Relaxed structures: P63/mmc Hf2S(0001) on F-43m VFeSb(110)

10 cells of Hf2S(0001) on 4 of VFeSb(110), with [1-100] along [001]; the film is strained by −1.6% and −3.6% in the plane and +1.5% along its normal. The learned potential PET-MAD placed the film on the substrate, for up to three pairs of terminations. DFT then relaxed up to 6 Å on each side of the interface, with the rest of the substrate held and the rest of the film rigid, and the same atoms of each slab alone.

The interface (44 Fe, 40 Hf, 20 S, 44 Sb and 44 V atoms), relaxed in r2SCAN+rVV10:
192
Lattice="0 5.7383 0 -16.2303 0 0 0 0 46.08" pbc="T T F"
Sb -12.174 2.68 6.615
Sb -8.116 2.68 6.615
Sb -4.058 2.68 6.615
Sb -0.001 2.68 6.615
Fe -14.201 4.205 7.041
Fe -10.144 4.205 7.041
Fe -6.086 4.205 7.041
Fe -2.029 4.205 7.041
V -12.175 5.588 7.039
V -8.117 5.588 7.039
V -4.059 5.588 7.039
V -0.002 5.588 7.039
V -14.201 2.849 8.74
V -10.144 2.849 8.74
V -6.086 2.849 8.74
V -2.029 2.849 8.74
Fe -12.174 1.352 8.82
Fe -8.117 1.352 8.82
Fe -4.059 1.352 8.82
Fe -0.002 1.352 8.82
Sb -14.203 5.712 8.952
Sb -10.146 5.712 8.952
Sb -6.088 5.712 8.952
Sb -2.03 5.712 8.952
Sb -12.175 2.826 10.84
Sb -8.117 2.826 10.84
Sb -4.059 2.826 10.84
Sb -0.002 2.826 10.84
V -12.172 5.696 10.936
V -8.114 5.696 10.936
V -4.057 5.696 10.936
V 0.001 5.696 10.936
Fe -14.204 4.268 10.953
Fe -10.146 4.268 10.953
Fe -6.089 4.268 10.953
Fe -2.031 4.268 10.953
Sb -14.201 0 12.916
Sb -10.144 0 12.916
Sb -6.086 0 12.916
Sb -2.029 0 12.916
Fe -12.173 1.435 12.916
Fe -8.115 1.435 12.916
Fe -4.058 1.435 12.916
Fe 0 1.435 12.916
V -14.201 2.869 12.916
V -10.144 2.869 12.916
V -6.086 2.869 12.916
V -2.029 2.869 12.916
V -12.173 0 14.945
V -8.115 0 14.945
V -4.058 0 14.945
V 0 0 14.945
Sb -12.173 2.869 14.945
Sb -8.115 2.869 14.945
Sb -4.058 2.869 14.945
Sb 0 2.869 14.945
Fe -14.201 4.304 14.945
Fe -10.144 4.304 14.945
Fe -6.086 4.304 14.945
Fe -2.029 4.304 14.945
Sb -14.201 0 16.974
Sb -10.144 0 16.974
Sb -6.086 0 16.974
Sb -2.029 0 16.974
Fe -12.173 1.435 16.974
Fe -8.115 1.435 16.974
Fe -4.058 1.435 16.974
Fe 0 1.435 16.974
V -14.201 2.869 16.974
V -10.144 2.869 16.974
V -6.086 2.869 16.974
V -2.029 2.869 16.974
V -12.173 0 19.002
V -8.115 0 19.002
V -4.058 0 19.002
V 0 0 19.002
Sb -12.173 2.869 19.002
Sb -8.115 2.869 19.002
Sb -4.058 2.869 19.002
Sb 0 2.869 19.002
Fe -14.201 4.304 19.002
Fe -10.144 4.304 19.002
Fe -6.086 4.304 19.002
Fe -2.029 4.304 19.002
Sb -14.201 0 21.031
Sb -10.144 0 21.031
Sb -6.086 0 21.031
Sb -2.029 0 21.031
Fe -12.173 1.435 21.031
Fe -8.115 1.435 21.031
Fe -4.058 1.435 21.031
Fe 0 1.435 21.031
V -14.201 2.869 21.031
V -10.144 2.869 21.031
V -6.086 2.869 21.031
V -2.029 2.869 21.031
Sb -12.191 2.872 23.046
Sb -8.098 2.872 23.048
Fe -10.144 4.263 23.041
V -12.177 5.735 23.045
V -8.113 5.736 23.047
V -16.227 0.029 23.067
V -4.065 0.031 23.069
Sb -4.042 2.897 23.054
Sb -0.019 2.896 23.053
Fe -14.213 4.305 23.065
Fe -6.077 4.309 23.07
Fe -2.031 4.356 23.1
Fe -12.146 1.382 25.017
Fe -8.152 1.384 25.022
V -10.148 2.796 25.045
Sb -6.097 0.009 25.086
Sb -2.032 0.143 25.081
Fe -16.177 1.496 25.089
Fe -4.114 1.504 25.096
V -14.215 2.862 25.093
V -6.077 2.873 25.098
V -2.031 3.001 25.13
Sb -14.197 5.736 25.082
Sb -10.149 5.665 25.058
V -12.125 5.537 27.018
V -8.183 5.541 27.019
Sb -12.146 2.633 27.135
Sb -8.156 2.637 27.139
Fe -2.016 4.467 27.092
V -16.144 5.593 27.057
V -4.139 5.596 27.052
Sb -0.035 2.738 27.246
Fe -14.083 4.323 27.175
Fe -10.159 4.309 27.209
Fe -6.222 4.33 27.171
Sb -4.028 2.755 27.256
Hf -10.191 1.071 29.223
Hf -13.524 1.038 29.359
Hf -6.86 1.031 29.39
Hf -2.079 3.975 29.506
Hf -11.839 4.17 29.539
Hf -8.551 4.167 29.539
Hf -3.633 1.03 29.619
Hf -0.528 1.022 29.615
Hf -15.079 4.109 29.562
Hf -5.319 4.088 29.565
Hf -11.816 2.1 31.813
Hf -8.58 2.101 31.816
Hf -15.05 2.105 31.891
Hf -5.342 2.102 31.898
Hf -13.463 5.012 31.937
Hf -10.196 5.032 31.909
Hf -6.933 5.003 31.943
Hf -2.083 2.121 31.952
Hf -3.684 4.939 31.971
Hf -0.485 4.942 31.973
S -10.199 3.072 33.645
S -15.07 0.221 33.709
S -11.82 0.236 33.684
S -8.577 0.235 33.686
S -5.326 0.218 33.711
S -2.084 0.21 33.726
S -13.431 3.07 33.674
S -6.966 3.068 33.679
S -3.715 3.064 33.724
S -0.451 3.063 33.722
Hf -15.068 2.109 35.489
Hf -11.822 2.109 35.489
Hf -8.576 2.109 35.489
Hf -5.33 2.109 35.489
Hf -2.083 2.109 35.489
Hf -13.445 4.978 35.489
Hf -10.199 4.978 35.489
Hf -6.952 4.978 35.489
Hf -3.707 4.978 35.489
Hf -0.46 4.978 35.489
Hf -13.444 1.133 37.914
Hf -10.198 1.133 37.914
Hf -6.952 1.133 37.914
Hf -3.706 1.133 37.914
Hf -0.46 1.133 37.914
Hf -15.067 4.002 37.914
Hf -11.821 4.002 37.914
Hf -8.575 4.002 37.914
Hf -5.329 4.002 37.914
Hf -2.083 4.002 37.914
S -15.071 0.162 39.496
S -11.824 0.162 39.496
S -8.579 0.162 39.496
S -5.332 0.162 39.496
S -2.086 0.162 39.496
S -13.448 3.031 39.496
S -10.201 3.031 39.496
S -6.955 3.031 39.496
S -3.709 3.031 39.496
S -0.463 3.031 39.496

The strained slab of P63/mmc Hf2S(0001) alone (40 Hf and 20 S atoms), relaxed in r2SCAN+rVV10:
60
Lattice="0 5.7383 0 -16.2303 0 0 0 0 23.04" pbc="T T F"
Hf -13.469 1.102 6.545
Hf -10.223 1.102 6.545
Hf -6.977 1.102 6.545
Hf -3.731 1.102 6.545
Hf -0.485 1.102 6.545
Hf -15.092 3.971 6.545
Hf -11.846 3.971 6.545
Hf -8.6 3.971 6.545
Hf -5.354 3.971 6.545
Hf -2.108 3.971 6.545
Hf -15.093 2.08 8.89
Hf -11.847 2.08 8.89
Hf -8.601 2.08 8.89
Hf -5.354 2.08 8.89
Hf -2.108 2.08 8.89
Hf -13.47 4.949 8.89
Hf -10.224 4.949 8.89
Hf -6.978 4.949 8.89
Hf -3.731 4.949 8.89
Hf -0.485 4.949 8.89
S -15.092 0.181 10.687
S -11.846 0.181 10.687
S -8.6 0.181 10.687
S -5.354 0.181 10.687
S -2.108 0.181 10.687
S -13.469 3.051 10.687
S -10.223 3.051 10.687
S -6.977 3.051 10.687
S -3.731 3.051 10.687
S -0.485 3.051 10.687
Hf -15.092 2.08 12.483
Hf -11.846 2.08 12.483
Hf -8.6 2.08 12.483
Hf -5.354 2.08 12.483
Hf -2.108 2.08 12.483
Hf -13.469 4.949 12.483
Hf -10.223 4.949 12.483
Hf -6.977 4.949 12.483
Hf -3.731 4.949 12.483
Hf -0.485 4.949 12.483
Hf -13.468 1.104 14.909
Hf -10.223 1.104 14.909
Hf -6.976 1.104 14.909
Hf -3.73 1.104 14.909
Hf -0.484 1.104 14.909
Hf -15.092 3.973 14.909
Hf -11.845 3.973 14.909
Hf -8.599 3.973 14.909
Hf -5.353 3.973 14.909
Hf -2.107 3.973 14.909
S -15.095 0.133 16.49
S -11.849 0.133 16.49
S -8.603 0.133 16.49
S -5.357 0.133 16.49
S -2.111 0.133 16.49
S -13.472 3.002 16.49
S -10.226 3.002 16.49
S -6.98 3.002 16.49
S -3.734 3.002 16.49
S -0.488 3.002 16.49
